Relaxed crystal structures

CaAl2O4 (Pnma), relaxed in r2SCAN0:
{"group": "Pnma", "cell": {"a": 8.856, "b": 2.848, "c": 10.253}, "sites": [["Ca", "4c", 0.2422, 0.25, 0.1563], ["Al", "4c", 0.0616, 0.25, 0.3893], ["Al", "4c", 0.0813, 0.25, 0.8974], ["O", "4c", 0.0771, 0.25, 0.5719], ["O", "4c", 0.2967, 0.25, 0.8469], ["O", "4c", 0.3858, 0.25, 0.5194], ["O", "4c", 0.4741, 0.25, 0.2845]]}

CaGa2O4 (Pnma), relaxed in r2SCAN0:
{"group": "Pnma", "cell": {"a": 9.054, "b": 2.959, "c": 10.499}, "sites": [["Ca", "4c", 0.2426, 0.25, 0.1549], ["Ga", "4c", 0.0642, 0.25, 0.3885], ["Ga", "4c", 0.0821, 0.25, 0.8959], ["O", "4c", 0.0813, 0.25, 0.5721], ["O", "4c", 0.296, 0.25, 0.8401], ["O", "4c", 0.3828, 0.25, 0.5218], ["O", "4c", 0.4735, 0.25, 0.2837]]}

BaY2O4 (Pnma), relaxed in r2SCAN0:
{"group": "Pnma", "cell": {"a": 10.372, "b": 3.44, "c": 12.081}, "sites": [["Ba", "4c", 0.2467, 0.25, 0.1491], ["Y", "4c", 0.0731, 0.25, 0.3886], ["Y", "4c", 0.0782, 0.25, 0.8912], ["O", "4c", 0.0709, 0.25, 0.5741], ["O", "4c", 0.2907, 0.25, 0.8406], ["O", "4c", 0.3843, 0.25, 0.5182], ["O", "4c", 0.4813, 0.25, 0.2831]]}

MgAl2O4 (Pnma), relaxed in r2SCAN0:
{"group": "Pnma", "cell": {"a": 8.597, "b": 2.764, "c": 9.866}, "sites": [["Mg", "4c", 0.2449, 0.25, 0.1526], ["Al", "4c", 0.0585, 0.25, 0.3835], ["Al", "4c", 0.0867, 0.25, 0.8968], ["O", "4c", 0.0882, 0.25, 0.5707], ["O", "4c", 0.299, 0.25, 0.8316], ["O", "4c", 0.3798, 0.25, 0.5291], ["O", "4c", 0.4643, 0.25, 0.2839]]}

CaRh2O4 (Pnma), relaxed in r2SCAN0:
{"group": "Pnma", "cell": {"a": 8.999, "b": 3.079, "c": 10.708}, "sites": [["Ca", "4c", 0.2357, 0.25, 0.1612], ["Rh", "4c", 0.053, 0.25, 0.3842], ["Rh", "4c", 0.0895, 0.25, 0.9018], ["O", "4c", 0.0871, 0.25, 0.5731], ["O", "4c", 0.3061, 0.25, 0.8339], ["O", "4c", 0.3824, 0.25, 0.5271], ["O", "4c", 0.4632, 0.25, 0.289]]}

Ga2O3 (C2/m), relaxed in r2SCAN0:
{"group": "C2/m", "cell": {"a": 12.167, "b": 3.018, "c": 5.771, "beta": 103.86}, "sites": [["Ga", "4i", 0.0905, 0, 0.7944], ["Ga", "4i", 0.3412, 0, 0.6853], ["O", "4i", 0.1635, 0, 0.1091], ["O", "4i", 0.1734, 0, 0.5639], ["O", "4i", 0.4963, 0, 0.2566]]}

CaSc2O4 (Pnma), relaxed in r2SCAN0:
{"group": "Pnma", "cell": {"a": 9.407, "b": 3.125, "c": 11.055}, "sites": [["Ca", "4c", 0.2442, 0.25, 0.1526], ["Sc", "4c", 0.0695, 0.25, 0.3873], ["Sc", "4c", 0.0805, 0.25, 0.893], ["O", "4c", 0.0799, 0.25, 0.5754], ["O", "4c", 0.2925, 0.25, 0.8286], ["O", "4c", 0.377, 0.25, 0.5237], ["O", "4c", 0.4779, 0.25, 0.2841]]}
